Relaxed surfaces of Rh2CuZn3 (Cmmm)

Miller indices refer to the conventional cell with roughly a = 4.1 Å, b = 12.5 Å, c = 3.2 Å. A slab's termination, or an adsorbate's site, needn't be the most stable one. Unless it was free, the lattice is the bulk crystal's, which may come from another functional.

A (010) slab (2 Cu, 4 Rh and 6 Zn atoms), relaxed in r2SCAN:
12
Lattice="3.1085 0 0 0 4.0902 0 0 0 24.6759" pbc="T T F"
Zn 1.554 0 7.067
Rh 0 2.045 7.349
Cu 0 0 9.219
Zn 1.554 2.045 9.273
Rh 0 2.045 11.241
Zn 1.554 0 11.324
Rh 0 0 13.434
Zn 1.554 2.045 13.352
Zn 1.554 0 15.403
Cu 0 2.045 15.457
Rh 0 0 17.327
Zn 1.554 2.045 17.609

A (010) slab with CO added as an adsorbate (1 C, 4 Cu, 1 O, 8 Rh and 12 Zn atoms), relaxed in r2SCAN with the first 16 atoms held:
26
Lattice="3.1085 4.0902 0 -3.1085 4.0902 0 0 0 24.6759" pbc="T T F"
Zn -1.554 4.09 5.817
Zn 1.554 4.09 5.817
Rh 0 2.045 6.099
Rh 0 6.135 6.099
Cu 0 0 7.969
Zn -1.554 2.045 8.023
Zn 1.554 2.045 8.023
Cu 0 4.09 7.969
Rh 0 2.045 9.991
Rh 0 6.135 9.991
Zn -1.554 4.09 10.074
Zn 1.554 4.09 10.074
Zn -1.554 2.045 12.102
Zn 1.554 2.045 12.102
Rh 0 0 12.184
Rh 0 4.09 12.184
Cu 0 2.052 14.168
Zn -1.575 4.09 14.167
Zn 1.575 4.09 14.167
Cu 0 6.128 14.168
Rh 0 4.09 16.053
Rh 0 0 16.264
Zn -1.554 2.045 16.309
Zn 1.554 2.045 16.309
C 3.107 4.09 18.123
O 3.105 4.09 19.27

A (010) slab with CO added as an adsorbate (1 C, 4 Cu, 1 O, 8 Rh and 12 Zn atoms), relaxed in r2SCAN with the first 16 atoms held:
26
Lattice="3.1085 4.0902 0 -3.1085 4.0902 0 0 0 24.6759" pbc="T T F"
Zn -1.554 4.09 5.817
Zn 1.554 4.09 5.817
Rh 0 2.045 6.099
Rh 0 6.135 6.099
Cu 0 0 7.969
Zn -1.554 2.045 8.023
Zn 1.554 2.045 8.023
Cu 0 4.09 7.969
Rh 0 2.045 9.991
Rh 0 6.135 9.991
Zn -1.554 4.09 10.074
Zn 1.554 4.09 10.074
Zn -1.554 2.045 12.102
Zn 1.554 2.045 12.102
Rh 0 0 12.184
Rh 0 4.09 12.184
Zn 1.553 4.092 14.103
Cu 0.001 2.045 14.176
Zn -1.553 4.091 14.21
Cu 0 6.137 14.176
Rh 0.178 4.092 16.147
Rh 2.931 4.091 16.144
Zn -1.554 2.229 16.354
Zn -1.554 5.954 16.354
C 1.558 4.09 17.661
O 1.555 4.09 18.829
